Relaxed structures: R-3m KLuS2(10-14) on Pm-3m KZnF3(110)

2 cells of KLuS2(10-14) on 3 of KZnF3(110), with [1-210] along [001]; the film is strained by +2.7% and +0.1% in the plane and −0.2% along its normal. The learned potential PET-MAD placed the film on the substrate, for up to three pairs of terminations. DFT then relaxed up to 6 Å on each side of the interface, with the rest of the substrate held and the rest of the film rigid, and the same atoms of each slab alone.

The interface (63 F, 35 K, 14 Lu, 28 S and 21 Zn atoms), relaxed in r2SCAN+rVV10:
161
Lattice="4.0344 0 0 0 17.1165 0 0 0 53.76" pbc="T T F"
F 2.018 4.292 7.27
F 2.018 9.997 7.27
F 2.018 15.703 7.27
K 4.034 5.515 8.347
K 4.034 11.221 8.347
K 4.034 16.926 8.347
F 4.032 2.564 8.428
F 4.032 8.27 8.428
F 4.032 13.975 8.428
Zn 2.015 2.871 8.486
Zn 2.015 8.576 8.486
Zn 2.015 14.282 8.486
F 2.017 1.279 9.68
F 2.017 6.984 9.68
F 2.017 12.69 9.68
F 2.014 4.135 10.029
F 2.014 9.84 10.029
F 2.014 15.546 10.029
F 0 0.022 11.276
K 0 2.811 11.302
F 0 5.727 11.276
Zn 2.017 5.703 11.271
K 0 8.517 11.302
F 0 11.433 11.276
Zn 2.017 11.408 11.271
K 0 14.222 11.302
Zn 2.017 17.114 11.271
F 2.017 1.426 12.707
F 2.017 4.279 12.707
F 2.017 7.132 12.707
F 2.017 9.985 12.707
F 2.017 12.837 12.707
F 2.017 15.69 12.707
K 0 0 14.133
F 0 2.853 14.133
Zn 2.017 2.853 14.133
K 0 5.705 14.133
F 0 8.558 14.133
Zn 2.017 8.558 14.133
K 0 11.411 14.133
F 0 14.264 14.133
Zn 2.017 14.264 14.133
F 2.017 1.426 15.559
F 2.017 4.279 15.559
F 2.017 7.132 15.559
F 2.017 9.985 15.559
F 2.017 12.837 15.559
F 2.017 15.69 15.559
F 0 0 16.986
Zn 2.017 0 16.986
K 0 2.853 16.986
F 0 5.705 16.986
Zn 2.017 5.705 16.986
K 0 8.558 16.986
F 0 11.411 16.986
Zn 2.017 11.411 16.986
K 0 14.264 16.986
F 2.017 1.426 18.412
F 2.017 4.279 18.412
F 2.017 7.132 18.412
F 2.017 9.985 18.412
F 2.017 12.837 18.412
F 2.017 15.69 18.412
K 0 0 19.839
F 0 2.853 19.839
Zn 2.017 2.853 19.839
K 0 5.705 19.839
F 0 8.558 19.839
Zn 2.017 8.558 19.839
K 0 11.411 19.839
F 0 14.264 19.839
Zn 2.017 14.264 19.839
F 2.017 1.426 21.265
F 2.017 4.279 21.265
F 2.017 7.132 21.265
F 2.017 9.985 21.265
F 2.017 12.837 21.265
F 2.017 15.69 21.265
K 0 2.879 22.647
F 0 5.718 22.628
K 0 8.465 22.642
Zn 2.017 0.011 22.687
Zn 2.017 5.686 22.687
Zn 2.017 11.411 22.71
F 4.034 11.443 22.728
K 4.034 14.281 22.663
F 4.034 17.112 22.677
F 2.017 4.151 23.921
F 2.017 15.587 24.005
F 2.017 7.116 24.061
F 2.016 10.067 24.24
F 2.015 1.244 24.272
F 2.016 12.748 24.329
F 4.034 8.632 25.317
F 4.033 2.655 25.38
Zn 2.016 2.866 25.41
Zn 2.017 8.485 25.457
K 4.033 11.306 25.538
Zn 2.015 14.352 25.523
F 4.032 14.091 25.554
K 4.031 17.099 25.613
K 4.03 5.675 25.978
F 2.014 4.213 26.696
F 2.011 15.77 26.827
F 2.01 7.275 26.922
S 4.021 9.59 28.534
S 4.023 0.85 28.648
K 2.004 3.427 29.014
Lu 2.005 7.781 29.012
Lu 2.006 16.235 28.98
K 2.005 11.989 29.08
S 4.023 14.373 29.142
S 4.022 5.986 29.209
S 2.005 16.27 31.642
S 2.005 7.791 31.676
K 4.022 1.637 31.785
Lu 4.022 5.954 31.847
K 4.022 10.209 31.812
Lu 4.022 14.468 31.834
S 2.004 4.132 32.049
S 2.004 12.654 32.056
S 4.022 5.98 34.52
S 4.022 14.538 34.52
Lu 2.003 4.134 34.719
K 2.004 8.415 34.719
Lu 2.003 12.692 34.719
K 2.004 16.973 34.719
S 4.02 2.29 34.919
S 4.02 10.849 34.919
S 2.005 4.175 37.398
S 2.005 12.733 37.398
Lu 4.021 2.329 37.597
K 4.022 6.61 37.597
Lu 4.021 10.888 37.597
K 4.022 15.168 37.597
S 2.002 0.486 37.797
S 2.002 9.044 37.797
S 4.022 2.37 40.277
S 4.022 10.928 40.277
Lu 2.003 0.524 40.475
K 2.004 4.805 40.475
Lu 2.003 9.083 40.475
K 2.004 13.364 40.475
S 4.02 7.239 40.675
S 4.02 15.797 40.675
S 2.005 0.553 43.181
S 2.005 9.111 43.181
K 4.022 2.965 43.371
S 2.002 5.444 43.439
Lu 4.02 7.31 43.368
K 4.022 11.524 43.371
S 2.002 14.003 43.439
Lu 4.02 15.868 43.368
Lu 2.002 5.331 46.002
S 4.024 7.204 46.042
Lu 2.002 13.889 46.002
S 4.024 15.763 46.042
K 2.007 1.142 46.407
S 4.02 3.662 46.414
K 2.007 9.7 46.407
S 4.02 12.221 46.414

The strained slab of R-3m KLuS2(10-14) alone (14 K, 14 Lu and 28 S atoms), relaxed in r2SCAN+rVV10:
56
Lattice="4.0344 0 0 0 17.1165 0 0 0 30.72" pbc="T T F"
S 4.016 0.964 6.545
K 2 3.506 6.529
S 4.016 9.522 6.545
K 2 12.064 6.53
S 4.017 6.005 6.916
S 4.017 14.563 6.916
Lu 1.999 7.854 6.961
Lu 1.999 16.412 6.961
S 1.999 7.752 9.51
S 1.999 16.31 9.511
K 4.017 1.689 9.593
Lu 4.016 5.901 9.598
K 4.017 10.247 9.591
Lu 4.016 14.459 9.598
S 1.999 4.115 9.78
S 1.999 12.673 9.78
S 4.017 5.971 12.285
S 4.017 14.529 12.285
Lu 1.999 4.125 12.483
K 2 8.406 12.483
Lu 1.999 12.684 12.483
K 2 16.965 12.483
S 4.015 2.282 12.683
S 4.015 10.84 12.683
S 2 4.166 15.163
S 2 12.725 15.163
Lu 4.016 2.32 15.362
K 4.017 6.601 15.361
Lu 4.016 10.879 15.362
K 4.017 15.16 15.361
S 1.998 0.477 15.562
S 1.998 9.035 15.562
S 4.017 2.361 18.041
S 4.017 10.92 18.041
Lu 1.999 0.516 18.24
K 2 4.796 18.239
Lu 1.999 9.074 18.24
K 2 13.355 18.239
S 4.015 7.23 18.44
S 4.015 15.788 18.44
S 2 0.544 20.946
S 2 9.102 20.946
K 4.017 2.956 21.136
Lu 4.015 7.301 21.133
K 4.017 11.515 21.136
Lu 4.015 15.86 21.133
S 1.998 5.436 21.204
S 1.998 13.994 21.204
Lu 1.997 5.322 23.767
S 4.019 7.196 23.806
Lu 1.997 13.881 23.767
S 4.019 15.754 23.806
K 2.003 1.133 24.171
S 4.015 3.654 24.178
K 2.003 9.691 24.171
S 4.015 12.212 24.178
